Relaxed structures: P3121 BaZnO2(01-12) on I-42d CuGaSe2(101)

1 cell of BaZnO2(01-12) on 2 of CuGaSe2(101), with [2-1-10] along [010]; the film is strained by +1.7% and −4.6% in the plane and +1.7% along its normal. The learned potential PET-MAD placed the film on the substrate, for up to three pairs of terminations. DFT then relaxed up to 6 Å on each side of the interface, with the rest of the substrate held and the rest of the film rigid, and the same atoms of each slab alone.

The interface (21 Ba, 20 Cu, 20 Ga, 42 O, 40 Se and 21 Zn atoms), relaxed in r2SCAN+rVV10:
164
Lattice="5.5943 0 0 0 12.3769 0 0 0 57.6" pbc="T T F"
Se 3.815 1.667 6.72
Se 1.018 7.855 6.72
Cu 5.514 0.382 7.411
Cu 2.717 6.571 7.411
Cu 5.272 2.949 8.006
Cu 2.475 9.137 8.006
Se 4.3 5.226 8.303
Se 1.503 11.415 8.303
Ga 2.882 1.01 8.812
Ga 0.085 7.199 8.812
Se 1.42 2.841 9.557
Se 4.217 9.029 9.557
Ga 2.802 4.752 10.153
Ga 0.004 10.941 10.153
Se 4.192 0.419 10.792
Se 1.395 6.607 10.792
Cu 5.589 2.265 11.395
Cu 2.792 8.454 11.395
Se 4.217 4.126 12.019
Se 1.42 10.314 12.019
Cu 0 5.989 12.642
Cu 2.797 12.177 12.642
Se 1.399 1.654 13.247
Se 4.196 7.842 13.247
Ga 2.797 3.527 13.89
Ga 0 9.715 13.89
Se 1.377 5.39 14.514
Se 4.174 11.579 14.514
Ga 0 1.065 15.137
Ga 2.797 7.253 15.137
Se 4.196 2.938 15.781
Se 1.399 9.126 15.781
Cu 0 4.791 16.385
Cu 2.797 10.98 16.385
Se 1.42 0.466 17.009
Se 4.217 6.654 17.009
Cu 2.797 2.329 17.633
Cu 0 8.518 17.633
Se 1.399 4.183 18.237
Se 4.196 10.371 18.237
Ga 2.797 6.055 18.88
Ga 0 12.244 18.88
Se 4.174 1.73 19.504
Se 1.377 7.919 19.504
Ga 0 3.593 20.128
Ga 2.797 9.782 20.128
Se 4.196 5.466 20.771
Se 1.399 11.655 20.771
Cu 2.797 1.131 21.375
Cu 0 7.32 21.375
Se 1.42 2.994 21.999
Se 4.217 9.183 21.999
Cu 2.797 4.858 22.623
Cu 0 11.046 22.623
Se 4.196 0.523 23.227
Se 1.399 6.711 23.227
Ga 0 2.396 23.87
Ga 2.797 8.584 23.87
Se 4.174 4.259 24.494
Se 1.377 10.447 24.494
Ga 0 6.122 25.118
Ga 2.797 12.31 25.118
Se 1.412 1.809 25.764
Se 4.144 7.943 25.782
Cu 5.481 9.837 26.272
Cu 2.818 3.659 26.391
Se 1.453 5.538 26.981
Se 4.207 11.735 26.98
Cu 0.04 1.199 27.621
Cu 2.916 7.313 27.801
Se 1.359 9.184 28.036
Se 4.247 3.035 28.225
Ga 2.58 11.148 28.66
Ga 0.069 4.934 28.87
Se 1.247 0.539 29.574
Se 4.374 6.806 29.687
Ga 0.118 8.887 30.038
Ga 2.946 2.198 30.11
Se 1.731 4.389 30.539
Se 3.771 10.23 30.499
O 3.839 1.463 31.522
O 0.809 9.214 31.734
Zn 2.611 9.047 32.447
Ba 5.356 11.603 32.739
Ba 5.467 3.137 32.818
Zn 2.316 5.339 32.94
Ba 5.295 7.23 32.969
Zn 2.809 1.693 33.124
O 2.668 7.17 33.078
O 3.078 3.693 33.295
O 1.155 1.098 33.818
O 3.559 9.837 33.973
O 0.758 5.146 34.301
O 3.903 1.362 34.729
Zn 5.593 0.979 35.45
O 5.523 7.827 35.531
Zn 4.864 9.61 35.573
Ba 2.539 7.542 35.683
O 0.031 11.344 35.725
Ba 2.621 11.7 35.688
Ba 2.473 3.41 35.751
Zn 5.535 5.809 35.897
O 3.845 5.415 36.64
O 0.765 1.73 37.011
O 3.589 9.428 37.192
O 1.044 5.772 37.552
Zn 2.746 5.332 38.27
Ba 5.394 11.83 38.449
O 2.809 12.164 38.382
Zn 2.111 1.554 38.506
Ba 5.241 7.741 38.506
O 2.809 3.323 38.632
Ba 5.392 3.653 38.557
Zn 2.745 10.156 38.74
O 1.045 9.709 39.458
O 3.59 6.059 39.816
O 0.792 1.362 40.036
O 3.841 10.083 40.395
Zn 5.543 9.643 41.113
O 0.012 4.098 41.226
Ba 2.597 3.764 41.293
Zn 4.908 5.865 41.35
Ba 2.443 12.052 41.349
Ba 2.595 7.964 41.401
O 0.012 7.633 41.476
Zn 5.542 2.09 41.583
O 3.843 1.643 42.301
O 0.793 10.37 42.66
O 3.589 5.673 42.879
O 1.044 2.017 43.239
Zn 2.746 1.577 43.957
Ba 5.394 8.075 44.136
O 2.809 8.409 44.069
Ba 5.241 3.986 44.193
Zn 2.111 10.176 44.193
Ba 5.392 12.275 44.244
O 2.809 11.945 44.319
Zn 2.745 6.401 44.427
O 1.045 5.954 45.145
O 3.59 2.304 45.503
O 0.789 9.998 45.69
O 3.84 6.326 46.06
Zn 5.528 5.923 46.821
O 0.008 0.337 46.929
Ba 2.565 4.197 46.905
Ba 2.412 8.337 47.008
Ba 2.619 12.343 46.999
Zn 4.932 2.097 47.055
O 5.557 3.898 47.136
Zn 5.568 10.689 47.279
O 3.835 10.216 47.808
O 0.611 6.631 48.452
O 3.679 1.954 48.655
O 1.126 10.587 48.889
Zn 2.294 6.388 49.507
O 2.637 4.589 49.567
Zn 2.823 10.153 49.615
Ba 5.263 4.3 49.746
Zn 2.375 2.575 49.779
O 2.869 8.078 49.789
Ba 5.29 0.177 49.983
Ba 5.412 8.685 50.198
O 0.834 2.325 50.636
O 4.074 10.643 50.876

The strained slab of P3121 BaZnO2(01-12) alone (21 Ba, 42 O and 21 Zn atoms), relaxed in r2SCAN+rVV10:
84
Lattice="5.5943 0 0 0 12.3769 0 0 0 33.6" pbc="T T F"
O 4.078 1.098 7.269
O 0.837 9.412 7.518
Ba 5.413 3.058 7.967
Ba 5.298 11.57 8.188
O 2.876 3.663 8.358
Ba 5.274 7.436 8.407
Zn 2.389 9.174 8.364
Zn 2.813 1.576 8.522
Zn 2.313 5.362 8.635
O 2.65 7.166 8.592
O 1.113 1.17 9.26
O 3.685 9.8 9.498
O 0.639 5.12 9.694
O 3.829 1.512 10.329
Zn 5.562 1.053 10.876
O 5.56 7.843 11.008
Ba 2.406 3.402 11.141
Zn 4.937 9.642 11.101
Ba 2.56 7.547 11.246
O 0.019 11.401 11.227
Ba 2.618 11.772 11.158
Zn 5.528 5.816 11.328
O 3.838 5.41 12.078
O 0.799 1.739 12.457
O 3.594 9.437 12.645
O 1.049 5.781 13.005
Zn 2.751 5.341 13.723
O 2.814 12.173 13.835
Ba 5.399 11.839 13.902
Zn 2.115 1.563 13.96
Ba 5.397 3.662 14.01
Ba 5.245 7.75 13.959
O 2.814 3.332 14.085
Zn 2.75 10.165 14.193
O 1.05 9.718 14.911
O 3.595 6.068 15.27
O 0.796 1.371 15.489
O 3.846 10.092 15.848
Zn 5.548 9.652 16.567
Ba 2.601 3.773 16.746
O 0.016 4.107 16.679
Zn 4.912 5.874 16.803
Ba 2.448 12.061 16.803
O 0.016 7.643 16.929
Ba 2.599 7.973 16.854
Zn 5.547 2.099 17.037
O 3.847 1.652 17.754
O 0.798 10.379 18.113
O 3.594 5.682 18.332
O 1.049 2.026 18.692
Zn 2.751 1.586 19.41
O 2.814 8.418 19.522
Ba 5.245 3.995 19.646
Ba 5.399 8.084 19.59
Zn 2.115 10.185 19.646
Ba 5.397 12.284 19.697
O 2.814 11.954 19.773
Zn 2.75 6.41 19.88
O 1.05 5.963 20.598
O 3.595 2.313 20.957
O 0.794 10.007 21.143
O 3.845 6.335 21.513
Zn 5.532 5.932 22.275
O 0.013 0.346 22.382
Ba 2.57 4.205 22.358
Zn 4.937 2.106 22.508
Ba 2.417 8.346 22.461
Ba 2.624 12.352 22.453
O 5.562 3.907 22.589
Zn 5.573 10.698 22.732
O 3.839 10.225 23.262
O 0.616 6.64 23.905
O 3.684 1.962 24.109
O 1.13 10.596 24.343
O 2.641 4.598 25.02
Zn 2.298 6.397 24.961
Zn 2.828 10.162 25.068
Zn 2.379 2.584 25.232
Ba 5.268 4.309 25.2
O 2.874 8.087 25.242
Ba 5.294 0.186 25.436
Ba 5.416 8.694 25.651
O 0.838 2.334 26.089
O 4.078 10.652 26.329

The interface (21 Ba, 20 Cu, 20 Ga, 42 O, 40 Se and 21 Zn atoms), relaxed in r2SCAN+rVV10:
164
Lattice="5.5943 0 0 0 12.3769 0 0 0 57.6" pbc="T T F"
Se 4.212 5.305 6.67
Se 1.415 11.493 6.67
Se 1.314 2.914 7.681
Se 4.111 9.103 7.681
Ga 2.404 0.838 7.858
Ga 5.201 7.027 7.858
Ga 2.785 4.657 8.455
Ga 5.582 10.845 8.455
Se 4.281 0.423 9.234
Se 1.484 6.612 9.234
Cu 0.112 2.336 9.674
Cu 2.91 8.524 9.674
Se 4.198 4.105 10.371
Se 1.401 10.294 10.371
Cu 5.562 5.978 10.987
Cu 2.765 12.167 10.987
Se 1.393 1.666 11.605
Se 4.191 7.855 11.605
Ga 2.797 3.527 12.246
Ga 0 9.715 12.246
Se 1.377 5.39 12.87
Se 4.174 11.579 12.87
Ga 0 1.065 13.494
Ga 2.797 7.253 13.494
Se 4.196 2.938 14.137
Se 1.399 9.126 14.137
Cu 0 4.791 14.742
Cu 2.797 10.98 14.742
Se 1.42 0.466 15.365
Se 4.217 6.654 15.365
Cu 2.797 2.329 15.989
Cu 0 8.518 15.989
Se 1.399 4.183 16.594
Se 4.196 10.371 16.594
Ga 2.797 6.055 17.237
Ga 0 12.244 17.237
Se 4.174 1.73 17.86
Se 1.377 7.919 17.86
Ga 0 3.593 18.484
Ga 2.797 9.782 18.484
Se 4.196 5.466 19.127
Se 1.399 11.655 19.127
Cu 2.797 1.131 19.732
Cu 0 7.32 19.732
Se 1.42 2.994 20.356
Se 4.217 9.183 20.356
Cu 2.797 4.858 20.979
Cu 0 11.046 20.979
Se 4.196 0.523 21.584
Se 1.399 6.711 21.584
Ga 0 2.396 22.227
Ga 2.797 8.584 22.227
Se 4.174 4.259 22.851
Se 1.377 10.447 22.851
Ga 0 6.122 23.475
Ga 2.797 12.31 23.475
Se 1.399 1.806 24.118
Se 4.196 7.995 24.118
Cu 2.797 3.66 24.722
Cu 0 9.848 24.722
Se 1.42 5.523 25.346
Se 4.217 11.711 25.346
Cu 5.56 1.207 25.942
Cu 2.798 7.373 25.964
Se 4.212 3.086 26.535
Se 1.433 9.25 26.544
Ga 2.812 11.128 27.244
Ga 0.034 4.898 27.254
Se 1.359 0.61 27.789
Se 4.234 6.811 27.792
Ga 2.866 2.41 28.419
Ga 5.578 8.76 28.406
Se 4.261 10.621 29.11
Se 1.457 4.325 29.2
Cu 2.511 6.481 29.296
Cu 0.778 0.544 30.027
Se 4.149 1.606 30.176
Cu 3.339 8.827 30.302
Se 1.136 8.059 30.381
Cu 0.161 3.209 30.798
O 1.257 0.307 31.81
O 3.872 8.72 32.196
Zn 0.021 8.363 32.693
Ba 2.673 10.869 32.731
Ba 2.711 2.402 32.843
O 0.139 2.938 32.797
Ba 2.734 6.672 32.981
Zn 0.061 0.823 33.121
Zn 5.286 4.671 33.188
O 0.107 6.435 33.286
O 4.023 0.432 33.93
O 1.021 9.177 34.086
O 3.681 4.418 34.354
O 1.186 0.862 34.832
Zn 2.86 0.317 35.523
O 2.887 7.146 35.61
Zn 2.256 8.949 35.658
Ba 5.541 11.045 35.731
Ba 5.334 2.702 35.786
Ba 5.492 6.879 35.831
Zn 2.868 5.145 35.944
O 2.947 10.709 35.869
O 1.176 4.689 36.668
O 3.705 1.076 37.066
O 0.927 8.755 37.251
O 3.976 5.099 37.61
Zn 0.084 4.66 38.328
O 0.147 11.491 38.441
Ba 2.732 11.158 38.508
Zn 5.043 0.881 38.565
Ba 2.73 2.98 38.615
Ba 2.578 7.069 38.564
O 0.147 2.65 38.691
Zn 0.083 9.484 38.798
O 3.977 9.036 39.516
O 0.928 5.386 39.875
O 3.724 0.689 40.094
O 1.179 9.41 40.454
Zn 2.881 8.971 41.172
O 2.944 3.425 41.284
Ba 5.529 3.092 41.351
Zn 2.246 5.192 41.408
Ba 5.375 11.38 41.408
O 2.944 6.961 41.534
Ba 5.527 7.291 41.459
Zn 2.88 1.418 41.642
O 1.18 0.97 42.36
O 3.725 9.697 42.718
O 0.927 5 42.938
O 3.976 1.344 43.297
Zn 0.084 0.905 44.015
O 0.147 7.736 44.128
Ba 2.732 7.403 44.195
Ba 2.578 3.314 44.251
Zn 5.043 9.504 44.252
Ba 2.73 11.602 44.303
O 0.147 11.272 44.378
Zn 0.083 5.729 44.485
O 3.977 5.281 45.203
O 0.928 1.631 45.562
O 3.721 9.326 45.748
O 1.178 5.653 46.118
Zn 2.865 5.25 46.88
Ba 5.497 3.524 46.963
O 2.94 12.042 46.987
Zn 2.27 1.425 47.113
Ba 5.344 7.664 47.066
Ba 5.551 11.671 47.058
O 2.895 3.226 47.194
Zn 2.906 10.017 47.337
O 1.173 9.543 47.867
O 3.543 5.958 48.51
O 1.017 1.281 48.714
O 4.058 9.914 48.948
O 5.569 3.916 49.625
Zn 5.226 5.715 49.566
Zn 0.161 9.481 49.673
Zn 5.307 1.903 49.837
Ba 2.601 3.627 49.805
O 0.207 7.406 49.847
Ba 2.627 11.881 50.041
Ba 2.749 8.012 50.256
O 3.766 1.653 50.694
O 1.411 9.97 50.935
